Relaxed surfaces of TiNbO4 (P21/c)

Miller indices refer to the conventional cell with roughly a = 5.6 Å, b = 4.7 Å, c = 5.6 Å, beta = 115.3°. A slab's termination, or an adsorbate's site, needn't be the most stable one. Unless it was free, the lattice is the bulk crystal's, which may come from another functional.

A (11-1) slab with H added as an adsorbate (1 H, 6 Nb, 24 O and 6 Ti atoms, net moment 4.8 μB), relaxed in RPBE with the first 22 atoms held:
37
Lattice="6.0603 0 0 -3.0188 6.7998 0 0 0 24.2697" pbc="T T F"
O 0.169 0.009 6.153
O 0.14 6.793 6.191
O 1.598 2.088 7.231
O 4.624 2.11 7.246
O 1.611 4.724 7.214
Nb 4.812 0.032 7.294
O -1.428 4.686 7.257
Ti -1.237 6.772 7.316
Nb 0.118 3.411 7.583
Ti 3.08 3.399 7.615
O 5.998 0.007 8.831
O -0.008 6.793 8.821
O 0.026 3.404 9.454
O 3.033 3.4 9.462
Ti 0 0 10.885
Nb 3.03 0 10.885
O 1.524 1.372 10.878
O 4.548 1.37 10.892
Nb -1.509 3.4 10.885
Ti 1.521 3.4 10.885
O -1.506 5.43 10.878
O 1.518 5.427 10.892
O 3.041 3.399 12.156
O 0.016 3.402 12.252
O 3.032 0.001 12.897
O -2.986 6.798 12.901
Ti -0.025 3.405 14.098
O 1.461 2.096 14.415
O 4.528 2.107 14.364
O -1.522 4.702 14.395
O 1.476 4.687 14.378
Nb -1.631 6.796 14.404
Ti 1.416 6.797 14.352
Nb 2.999 3.389 14.479
O 2.997 0.006 15.476
O 2.951 6.789 15.513
H 3.033 3.405 16.26

A (11-1) slab with H added as an adsorbate (1 H, 6 Nb, 24 O and 6 Ti atoms, net moment 5.8 μB), relaxed in RPBE with the first 22 atoms held:
37
Lattice="6.0603 0 0 -3.0188 6.7998 0 0 0 24.2697" pbc="T T F"
O 0.169 0.009 6.153
O 0.14 6.793 6.191
O 1.598 2.088 7.231
O 4.624 2.11 7.246
O 1.611 4.724 7.214
Nb 4.812 0.032 7.294
O -1.428 4.686 7.257
Ti -1.237 6.772 7.316
Nb 0.118 3.411 7.583
Ti 3.08 3.399 7.615
O 5.998 0.007 8.831
O -0.008 6.793 8.821
O 0.026 3.404 9.454
O 3.033 3.4 9.462
Ti 0 0 10.885
Nb 3.03 0 10.885
O 1.524 1.372 10.878
O 4.548 1.37 10.892
Nb -1.509 3.4 10.885
Ti 1.521 3.4 10.885
O -1.506 5.43 10.878
O 1.518 5.427 10.892
O 0.024 3.402 12.309
O 3.019 3.412 12.325
O 0.008 6.798 13.026
O 3.033 6.775 13.029
Ti 0.014 3.379 14.153
Nb 3.007 3.402 14.201
Ti 4.495 0.034 14.27
O 4.532 2.077 14.49
Nb -1.672 6.775 14.514
O 1.542 2.046 14.554
O -1.473 4.696 14.583
O 1.491 4.695 14.568
O 2.969 6.791 15.646
O 0.02 6.797 15.77
H 0.163 6.024 16.339

A (11-1) slab with N added as an adsorbate (1 N, 6 Nb, 24 O and 6 Ti atoms, net moment 2.5 μB), relaxed in RPBE with the first 22 atoms held:
37
Lattice="6.0603 0 0 -3.0188 6.7998 0 0 0 24.2697" pbc="T T F"
O 0.169 0.009 6.153
O 0.14 6.793 6.191
O 1.598 2.088 7.231
O 4.624 2.11 7.246
O 1.611 4.724 7.214
Nb 4.812 0.032 7.294
O -1.428 4.686 7.257
Ti -1.237 6.772 7.316
Nb 0.118 3.411 7.583
Ti 3.08 3.399 7.615
O 5.998 0.007 8.831
O -0.008 6.793 8.821
O 0.026 3.404 9.454
O 3.033 3.4 9.462
Ti 0 0 10.885
Nb 3.03 0 10.885
O 1.524 1.372 10.878
O 4.548 1.37 10.892
Nb -1.509 3.4 10.885
Ti 1.521 3.4 10.885
O -1.506 5.43 10.878
O 1.518 5.427 10.892
O 3.036 3.399 12.02
O 0.023 3.4 12.155
O 3.017 0.002 12.861
O -2.999 6.79 12.858
Ti 0.062 3.398 14.088
Ti 4.425 0.193 14.364
O 1.317 2.059 14.442
O 4.574 2.051 14.4
O 1.325 4.636 14.439
O -1.477 4.697 14.423
Nb -1.648 6.665 14.403
Nb 2.965 3.362 14.979
O 2.96 0.089 15.449
O 2.918 6.689 15.484
N 2.979 3.363 16.66

A (11-1) slab (6 Nb, 24 O and 6 Ti atoms, net moment 4.7 μB), relaxed in RPBE with the first 22 atoms held:
36
Lattice="6.0603 0 0 -3.0188 6.7998 0 0 0 24.2697" pbc="T T F"
O 0.169 0.009 6.153
O 0.14 6.793 6.191
O 1.598 2.088 7.231
O 4.624 2.11 7.246
O 1.611 4.724 7.214
Nb 4.812 0.032 7.294
O -1.428 4.686 7.257
Ti -1.237 6.772 7.316
Nb 0.118 3.411 7.583
Ti 3.08 3.399 7.615
O 5.998 0.007 8.831
O -0.008 6.793 8.821
O 0.026 3.404 9.454
O 3.033 3.4 9.462
Ti 0 0 10.885
Nb 3.03 0 10.885
O 1.524 1.372 10.878
O 4.548 1.37 10.892
Nb -1.509 3.4 10.885
Ti 1.521 3.4 10.885
O -1.506 5.43 10.878
O 1.518 5.427 10.892
O 0.009 3.4 12.31
O 3.016 3.397 12.318
O 3.048 0.008 12.948
O -2.958 6.793 12.937
Ti -0.042 3.401 14.155
Nb 2.922 3.39 14.188
Ti 4.276 0.029 14.454
O 4.467 2.114 14.514
O -1.585 4.692 14.524
O 1.44 4.711 14.537
Nb -1.773 6.768 14.475
O 1.428 2.077 14.552
O 2.899 0.009 15.579
O 2.87 6.792 15.615
